Relaxed structures: amorphous Fe63B22Zr15

A learned potential made each cell by melting and quenching, and DFT then relaxed it at 0 K.

A cell of the glass, with its volume free (22 B, 63 Fe and 15 Zr atoms), relaxed in r2SCAN:
100
Lattice="10.6208 0 0 0 10.6208 0 0 0 10.6208" pbc="T T T"
Fe 6.093 9.204 0.029
B 2.537 8.734 0.117
Fe 6.245 4.84 0.187
Fe 4.104 6.997 0.247
Fe 9.043 10.247 0.207
B 8.236 5.804 0.291
Fe 0.12 6.535 0.483
Fe 2.568 0.135 0.712
B 3.886 1.755 0.742
Fe 3.853 3.92 0.653
Fe 0.494 9.003 0.681
Fe 8.757 7.875 0.912
Fe 8.278 3.813 0.986
B 10.112 2.857 1.078
Fe 0.27 0.9 1.236
Fe 4.178 9.125 1.357
Fe 2.111 7.373 1.605
Fe 0.995 4.197 1.712
Fe 8.321 1.506 1.795
Fe 7.368 9.657 1.834
Fe 5.367 0.537 1.873
Zr 6.357 6.967 1.909
Zr 5.864 3.1 2.086
B 0.874 6.03 2.565
Fe 9.55 9.944 2.558
Zr 3.444 5.286 2.783
Zr 2.681 2.163 2.926
Fe 10.435 7.739 2.916
B 5.705 9.218 2.916
Zr 9.007 5.42 2.972
Zr 1.625 9.733 3.199
Fe 4.012 7.8 3.267
Zr 10.064 2.387 3.604
Fe 4.216 10.275 3.785
Zr 7.194 0.271 4.247
Fe 0.886 4.7 4.163
Fe 1.831 7.062 4.218
Fe 7.468 3.109 4.251
Fe 6.356 5.901 4.321
Fe 4.924 1.777 4.44
B 1.051 1.052 4.587
Fe 5.022 4.033 4.62
Zr 8.314 8.019 4.689
Fe 9.932 10.4 4.798
Fe 5.647 8.383 4.904
Fe 2.669 0.58 5.504
Fe 2.925 4.617 5.532
Fe 4.139 6.58 5.481
Fe 3.2 8.797 5.464
B 8.132 5.623 5.642
Fe 10.2 6.26 5.617
Fe 9.502 4.008 5.725
Fe 1.544 2.779 5.788
B 6.426 1.867 5.994
Fe 8.515 1.915 6.13
Fe 5.004 10.487 6.156
Fe 6.754 3.937 6.273
B 0.751 4.638 6.356
Fe 0.163 1.093 6.496
B 4.92 4.912 6.529
Zr 0.597 8.675 6.506
Fe 1.865 6.447 6.571
Fe 6.403 6.454 6.626
B 6.951 0.383 6.764
Fe 6.802 8.921 6.897
B 4.812 8.188 7.017
Fe 8.899 10.12 6.988
Zr 4.191 2.51 7.069
Fe 8.711 7.251 7.395
B 3.102 7.964 7.436
Fe 2.943 10.121 7.522
B 1.909 1.597 7.577
Fe 0.051 3.029 7.903
Fe 2.05 4.243 7.931
B 9.346 1.488 7.952
Fe 3.927 6.058 8.005
Fe 7.135 1.984 8.178
Zr 8.353 4.519 8.299
Fe 0.233 5.94 8.277
Fe 5.722 4.345 8.423
Fe 5.601 0.042 8.55
B 8.525 0.512 9.043
Fe 7.806 9.314 9.015
Zr 0.558 0.059 9.071
B 3.698 3.977 9.143
Fe 1.801 7.695 9.128
Fe 3.35 0.984 9.161
Fe 9.987 8.291 9.18
Zr 6.497 6.981 9.251
Fe 4.04 8.913 9.288
B 9.088 6.506 9.59
Fe 5.126 2.439 9.849
Fe 9.226 2.19 9.942
B 4.53 5.315 9.86
B 7.092 3.056 10.037
Zr 1.73 2.648 10.211
Fe 10.226 4.437 10.232
Fe 2.245 5.441 10.181
Fe 6.932 0.934 10.524
B 4.702 0.295 10.562

A cell of the glass, with its volume free (22 B, 63 Fe and 15 Zr atoms), relaxed in r2SCAN:
100
Lattice="10.6307 0 0 0 10.6307 0 0 0 10.6307" pbc="T T T"
Zr 6.129 2.535 0.047
B 9.042 4.326 0.043
Fe 3.012 8.325 0.113
Fe 5.826 5.374 0.226
Fe 2.366 1.667 0.256
Fe 8.24 6.525 0.275
Fe 5.505 7.868 0.298
Zr 4.369 10.605 0.311
Fe 2.019 5.621 0.478
Fe 8.794 2.299 0.904
Fe 1.508 10.229 0.934
Fe 9.612 10.27 0.874
B 8.458 8.511 0.992
B 3.894 2.408 1.396
Zr 0.324 7.754 1.359
Fe 3.96 6.695 1.527
Fe 10.269 4.941 1.63
Fe 7.58 4.499 1.733
Fe 0.248 1.654 1.759
Zr 6.978 10.444 1.761
B 4.777 8.593 2.054
Fe 1.764 3.664 2.161
B 7.296 2.225 2.411
Fe 2.83 8.959 2.49
Zr 6.852 7.266 2.579
Zr 4.521 4.425 2.665
B 0.089 10.32 2.682
Fe 5.259 1.697 2.776
Fe 1.86 6.214 2.842
Fe 9.097 8.839 2.901
Fe 8.897 0.822 3.072
Zr 2.586 1.107 3.052
B 6.55 3.29 3.589
B 0.56 4.894 3.611
Fe 9.549 6.3 3.605
Zr 9.071 3.464 3.725
Fe 5.039 9.888 3.651
Fe 0.999 8.811 3.947
Fe 6.839 5.321 4.232
Zr 3.928 7.359 4.28
B 9.882 10.11 4.269
Fe 6.922 1.347 4.508
Fe 0.115 1.462 4.481
Fe 2.425 4.354 4.461
Fe 7.478 9.59 4.452
B 3.022 9.694 4.496
B 5.146 2.761 4.633
B 1.728 2.518 5.105
Fe 4.327 0.851 5.21
Fe 1.099 6.475 5.153
Fe 4.829 4.704 5.549
Fe 2.023 0.456 5.573
Fe 0.278 4.084 5.596
Zr 9.522 8.11 5.633
B 0.158 10.289 5.741
Fe 6.911 3.522 5.76
B 3.074 5.684 5.806
Fe 8.834 0.401 5.919
Fe 8.427 5.295 6.107
Zr 6.54 7.511 6.087
B 5.533 2.131 6.298
Fe 3.388 2.808 6.273
Fe 1.6 8.895 6.306
Fe 6.142 10.426 6.329
Fe 9.066 2.704 6.439
Fe 3.942 9.371 6.423
B 2.535 7.109 6.509
B 10.372 5.899 6.584
B 3.066 0.923 7.119
Fe 4.442 6.675 7.161
Zr 0.739 1.89 7.351
Fe 7.164 1.68 7.627
B 7.814 3.794 7.622
Fe 10.232 9.761 7.741
Fe 0.532 7.309 7.849
Fe 7.813 9.594 7.756
Zr 2.067 5.024 7.89
B 9.151 0.913 7.96
Fe 4.824 1.008 7.969
Fe 9.852 4.568 7.989
Fe 8.712 7.005 8.028
Zr 5.35 4.158 8.062
Fe 2.857 8.014 8.293
Fe 5.045 9.004 8.605
Fe 3.041 2.405 8.765
Fe 6.375 6.865 8.809
Fe 2.63 10.455 8.82
B 6.29 0.171 9.114
Fe 8.944 2.686 9.068
Fe 7.7 4.918 9.291
Fe 3.999 6.321 9.594
B 1.701 6.965 9.637
Fe 0.978 8.979 9.584
Fe 8.181 0.546 9.745
Fe 0.033 0.75 9.724
Fe 9.369 8.552 9.699
Fe 10.398 6.056 9.831
Fe 7.175 9.02 9.991
Zr 0.686 3.46 10.192
Fe 3.668 3.958 10.571

A cell of the glass, with its volume free (22 B, 63 Fe and 15 Zr atoms), relaxed in r2SCAN:
100
Lattice="10.6147 0 0 0 10.6147 0 0 0 10.6147" pbc="T T T"
B 2.276 0.997 0.018
Fe 4.358 6.48 0.044
Zr 10.178 0.475 0.158
B 8.402 4.233 0.199
Fe 0.85 2.774 0.324
Fe 8.374 6.314 0.355
Fe 10.417 4.921 0.543
Zr 4.666 8.973 0.49
Fe 7.762 9.03 0.466
B 7.695 0.564 0.819
B 2.617 7.375 0.842
Zr 10.595 8.019 0.787
Zr 4.711 1.596 0.979
Zr 2.729 4.614 1.244
B 2.813 10.563 1.336
Fe 9.26 2.901 1.595
B 5.19 5.44 1.625
Fe 6.543 7.168 1.602
Fe 2.275 1.884 1.859
Fe 7.17 4.635 1.974
Fe 6.456 10.153 2.095
Fe 8.952 0.451 2.441
B 0.187 1.666 2.389
B 0.594 3.428 2.357
Fe 2.464 8.644 2.382
Fe 0.999 10.396 2.404
Fe 7.18 2.048 2.53
Fe 1.224 6.464 2.458
Fe 3.969 6.785 2.609
Fe 8.726 8.554 2.698
Fe 9.464 5.117 2.794
Fe 3.863 10.416 3.092
B 5.886 5.929 3.189
Zr 4.664 3.761 3.39
B 0.638 8.527 3.427
B 8.261 3.521 3.475
Fe 5.635 8.429 3.489
B 2.874 5.436 3.762
Fe 5.686 0.937 3.909
Fe 0.925 4.696 3.992
Fe 9.987 2.656 4.089
B 3.648 8.478 4.147
Fe 7.59 6.778 4.181
Fe 10.076 6.961 4.189
Fe 7.582 10.032 4.159
Zr 1.961 1.925 4.339
Fe 10.249 0.123 4.389
Fe 6.782 4.438 4.504
Fe 2.08 7.154 4.587
Fe 2.041 9.756 4.578
Fe 7.782 1.971 4.948
B 8.816 8.503 4.857
Zr 4.763 6.496 5.394
Fe 4.643 9.809 5.528
Fe 2.743 4.433 5.632
B 6.569 0.253 5.725
Fe 0.29 8.617 5.723
B 0.772 3.691 5.801
Zr 8.976 4.679 5.792
Fe 6.801 8.552 5.844
B 2.999 0.34 6.06
Zr 4.893 2.056 6.068
Fe 0.637 5.975 6.073
Fe 10.214 2.137 6.489
Fe 1.022 0.232 6.626
Fe 9.038 7.409 6.621
Zr 8.874 10.221 6.618
Fe 2.688 8.649 6.658
Fe 6.137 4.294 6.86
Fe 2.317 2.303 6.977
Fe 2.665 6.248 7.319
Fe 6.977 6.446 7.256
Fe 6.2 10.463 7.65
Zr 7.636 2.247 7.809
Fe 3.894 4 7.766
Fe 5.088 8.382 7.821
B 7.318 8.501 7.833
Fe 0.512 7.281 8.124
Fe 4.778 6.122 8.214
B 9.905 1.008 8.303
Zr 0.92 4.31 8.307
Zr 3.441 0.069 8.478
Fe 0.408 9.584 8.544
Fe 5.169 2.151 8.793
Fe 8.618 5.158 8.786
Fe 1.15 1.509 8.88
Fe 2.979 7.866 9.108
Fe 8.891 7.945 9.06
Fe 8.313 10.393 9.127
B 6.576 9.15 9.302
B 3.239 5.157 9.356
Fe 9.588 2.908 9.49
B 10.149 6.304 9.629
Fe 6.58 7.159 9.625
Fe 3.036 2.811 9.717
Fe 6.252 0.417 9.998
Zr 5.862 4.446 10.054
Fe 1.617 6.237 10.101
Fe 1.932 9.488 10.478
Fe 7.455 2.398 10.569

A cell of the glass, with its volume free (22 B, 63 Fe and 15 Zr atoms), relaxed in r2SCAN:
100
Lattice="10.6313 0 0 0 10.6313 0 0 0 10.6313" pbc="T T T"
Fe 4.176 3.004 0.17
Fe 10.519 10.039 0.202
Fe 2.439 6.385 0.299
Fe 8.274 0.208 0.442
Fe 2.597 0.767 0.733
B 4.989 1.166 0.737
Fe 0.12 1.628 0.928
B 3.144 4.537 0.914
Fe 10.529 5.576 0.947
Fe 2.126 8.889 0.87
Fe 4.958 5.5 1.071
Fe 7.402 5.044 1.29
Fe 4.556 9.84 1.419
Zr 6.638 7.847 1.518
Fe 9.524 8.24 1.51
Fe 5.958 3.126 1.666
B 1.161 7.16 1.678
B 1.024 10.433 1.817
Fe 2.257 2.868 1.959
Fe 6.488 0.546 2.118
B 8.733 6.481 2.052
Fe 0.026 3.616 2.386
Fe 2.01 5.268 2.393
Fe 9.591 0.12 2.545
Fe 4.284 1.572 2.613
Zr 8.245 2.586 2.665
B 8.944 4.998 2.832
Zr 3.737 7.42 2.892
Fe 2.806 10.177 2.883
Fe 0.725 8.719 2.989
Fe 4.035 4.104 3.167
Fe 7.834 9.448 3.173
Fe 0.976 1.181 3.291
Fe 0.071 6.189 3.307
Zr 6.489 5.337 3.706
Fe 5.917 2.713 4.271
Fe 7.695 0.763 4.415
Fe 2.935 1.267 4.429
Fe 6.188 8.068 4.406
Fe 9.86 1.789 4.747
Zr 1.501 3.705 4.692
Fe 9.208 4.278 4.716
Zr 8.692 7.311 4.683
Fe 2.11 6.508 4.829
B 0.415 7.751 4.762
Fe 10.001 9.89 4.791
B 3.965 2.844 4.994
Zr 5.224 10.542 4.989
B 8.043 2.602 5.272
B 7.768 9.538 5.286
B 1.085 1.19 5.39
Zr 2.157 9.467 5.37
Fe 4.339 7.792 5.727
Fe 0.004 5.827 5.924
B 6.702 1.795 6.054
Zr 4.212 4.965 6.072
B 5.134 2.484 6.271
B 8.512 5.412 6.327
Fe 6.917 3.963 6.357
B 8.979 9.141 6.499
Fe 6.601 6.405 6.555
Fe 0.121 8.2 6.686
Fe 8.276 0.542 6.764
Fe 0.245 0.196 6.985
Zr 2.776 1.867 7.091
Zr 10.019 3.144 7.139
Fe 2.362 7.189 7.081
Fe 1.79 4.717 7.322
Zr 6.666 8.922 7.435
Fe 5.705 0.866 7.745
Fe 8.895 7.11 7.733
B 0.565 6.46 7.753
B 1.517 9.177 7.782
Fe 3.879 9.643 7.803
Fe 4.679 7.132 7.982
B 5.74 5.162 8.074
Fe 7.518 2.422 8.154
Fe 7.901 4.979 8.309
B 0.76 1.563 8.411
Fe 4.871 3.141 8.356
Fe 9.445 9.676 8.45
B 7.606 0.213 8.909
Fe 10.266 5.174 8.912
B 1.718 5.931 8.999
Fe 9.568 1.23 9.198
Fe 3.785 5.218 9.244
Fe 2.724 8.042 9.176
Fe 1.638 10.57 9.235
Fe 4.07 0.982 9.438
Fe 6.435 6.709 9.475
Zr 0.194 7.747 9.737
Zr 1.558 3.368 9.851
Fe 6.265 4.212 9.952
Fe 8.049 8.666 9.973
Fe 5.836 9.932 10.012
B 3.513 9.705 10.102
Fe 6.514 1.718 10.159
Zr 8.941 3.452 10.41
Fe 8.577 6.335 10.396
Fe 4.472 7.79 10.612
